Relaxed structures: I41md NbAs(001) on Pnma MoO3(100)

5 cells of NbAs(001) on 4 of MoO3(100), with [120] along [010]; the film is strained by +1.0% and −4.5% in the plane and +2.1% along its normal. The learned potential PET-MAD placed the film on the substrate, for up to three pairs of terminations. DFT then relaxed up to 6 Å on each side of the interface, with the rest of the substrate held and the rest of the film rigid, and the same atoms of each slab alone.

The interface (20 As, 24 Mo, 20 Nb and 72 O atoms), relaxed in r2SCAN+rVV10:
136
Lattice="7.3737 0 0 0 7.8029 0 0 0 44.8" pbc="T T F"
O 0.919 0.112 6.741
O 4.606 0.112 6.741
O 0.919 4.014 6.741
O 4.606 4.014 6.741
Mo 0.919 0.282 8.398
Mo 4.606 0.282 8.398
Mo 0.919 4.184 8.398
Mo 4.606 4.184 8.398
O 0.918 2.015 8.614
O 4.605 2.015 8.614
O 0.918 5.917 8.614
O 4.605 5.917 8.614
O 2.762 3.886 8.939
O 6.449 3.886 8.939
O 2.762 7.787 8.939
O 6.449 7.787 8.939
O 0.917 0.001 10.776
O 4.604 0.001 10.776
O 0.917 3.903 10.776
O 4.604 3.903 10.776
O 2.76 1.88 11.075
O 6.447 1.88 11.075
O 2.76 5.781 11.075
O 6.447 5.781 11.075
Mo 2.764 3.609 11.303
Mo 6.451 3.609 11.303
Mo 2.764 7.51 11.303
Mo 6.451 7.51 11.303
O 2.765 3.767 12.968
O 6.452 3.767 12.968
O 2.765 7.669 12.968
O 6.452 7.669 12.968
O 0.922 1.817 13.563
O 4.609 1.817 13.563
O 0.922 5.718 13.563
O 4.609 5.718 13.563
Mo 0.922 1.651 15.229
Mo 4.609 1.651 15.229
Mo 0.922 5.553 15.229
Mo 4.609 5.553 15.229
O 0.922 3.819 15.451
O 4.609 3.819 15.451
O 0.922 7.721 15.451
O 4.609 7.721 15.451
O 2.765 1.95 15.759
O 6.452 1.95 15.759
O 2.765 5.852 15.759
O 6.452 5.852 15.759
O 0.922 1.951 17.58
O 4.609 1.951 17.58
O 0.922 5.853 17.58
O 4.609 5.853 17.58
O 2.765 0.082 17.888
O 6.452 0.082 17.888
O 2.765 3.984 17.888
O 6.452 3.984 17.888
Mo 2.765 2.25 18.11
Mo 6.452 2.25 18.11
Mo 2.765 6.152 18.11
Mo 6.452 6.152 18.11
O 2.765 2.085 19.776
O 6.452 2.085 19.776
O 2.765 5.986 19.776
O 6.452 5.986 19.776
O 0.922 0.134 20.371
O 4.609 0.134 20.371
O 0.922 4.035 20.371
O 4.609 4.035 20.371
Mo 4.631 0.003 22.021
Mo 0.911 0.29 22.024
Mo 4.637 3.906 22.04
Mo 0.915 4.165 22.026
O 0.985 2.085 22.234
O 4.568 2.084 22.264
O 0.872 5.961 22.279
O 4.675 5.966 22.283
O 2.758 0.038 22.639
O 6.454 0.216 22.672
O 2.732 4.007 22.747
O 6.506 3.905 22.771
O 0.893 0.332 24.427
O 4.642 0.133 24.503
O 4.635 3.963 24.549
O 6.588 5.998 24.564
O 2.815 1.958 24.724
Mo 2.74 7.622 24.688
Mo 6.465 0 24.836
Mo 2.759 3.685 24.806
O 2.669 5.859 24.789
O 0.853 3.837 25.011
Mo 6.42 4.229 24.972
O 6.255 2.111 26.005
O 2.796 0.018 26.531
O 6.789 7.49 26.713
O 3.02 3.854 26.79
O 5.944 4.877 26.781
Nb 6.115 1.36 27.762
Nb 1.735 3.02 28.144
Nb 4.529 4.548 28.147
Nb 7.301 6.043 28.093
Nb 3.023 7.633 28.366
As 6.768 3.615 29.132
As 0.797 0.647 29.159
As 3.934 2.131 29.156
As 2.195 5.331 29.191
As 5.247 6.843 29.257
Nb 0.086 2.154 31.143
Nb 3.048 3.703 31.109
Nb 5.989 5.233 31.123
Nb 4.5 0.59 31.187
Nb 1.55 6.838 31.159
As 2.292 1.381 32.173
As 5.247 2.928 32.179
As 0.832 4.48 32.172
As 3.77 6.032 32.17
As 6.718 7.603 32.177
Nb 0.82 0.588 34.173
Nb 3.769 2.149 34.173
Nb 6.719 3.709 34.173
Nb 2.294 5.27 34.173
Nb 5.244 6.831 34.173
As 5.981 1.367 35.176
As 1.556 2.928 35.176
As 4.506 4.488 35.176
As 0.082 6.049 35.176
As 3.031 7.609 35.176
Nb 2.294 1.367 37.156
Nb 5.243 2.927 37.156
Nb 0.819 4.488 37.156
Nb 3.768 6.048 37.156
Nb 6.718 7.609 37.156
As 4.504 0.585 38.145
As 0.08 2.146 38.145
As 3.029 3.706 38.145
As 5.979 5.267 38.145
As 1.554 6.827 38.145

The strained slab of I41md NbAs(001) alone (20 As and 20 Nb atoms), relaxed in r2SCAN+rVV10:
40
Lattice="7.3737 0 0 0 7.8029 0 0 0 23.04" pbc="T T F"
Nb 5.991 1.243 6.558
Nb 1.566 2.803 6.558
Nb 4.516 4.364 6.558
Nb 0.091 5.924 6.558
Nb 3.041 7.485 6.558
As 0.829 0.462 7.453
As 3.778 2.023 7.453
As 6.728 3.584 7.453
As 2.304 5.144 7.453
As 5.253 6.705 7.453
Nb 4.516 0.463 9.42
Nb 0.091 2.023 9.42
Nb 3.041 3.584 9.42
Nb 5.991 5.144 9.42
Nb 1.566 6.705 9.42
As 2.304 1.243 10.44
As 5.253 2.804 10.44
As 0.829 4.364 10.44
As 3.778 5.925 10.44
As 6.728 7.485 10.44
Nb 0.829 0.463 12.421
Nb 3.778 2.024 12.421
Nb 6.728 3.584 12.421
Nb 2.303 5.145 12.421
Nb 5.253 6.705 12.421
As 5.99 1.242 13.424
As 1.565 2.802 13.424
As 4.515 4.363 13.424
As 0.091 5.924 13.424
As 3.04 7.484 13.424
Nb 2.303 1.242 15.404
Nb 5.252 2.802 15.404
Nb 0.828 4.363 15.404
Nb 3.777 5.923 15.404
Nb 6.727 7.484 15.404
As 4.513 0.46 16.393
As 0.089 2.02 16.393
As 3.038 3.581 16.393
As 5.988 5.142 16.393
As 1.563 6.702 16.393
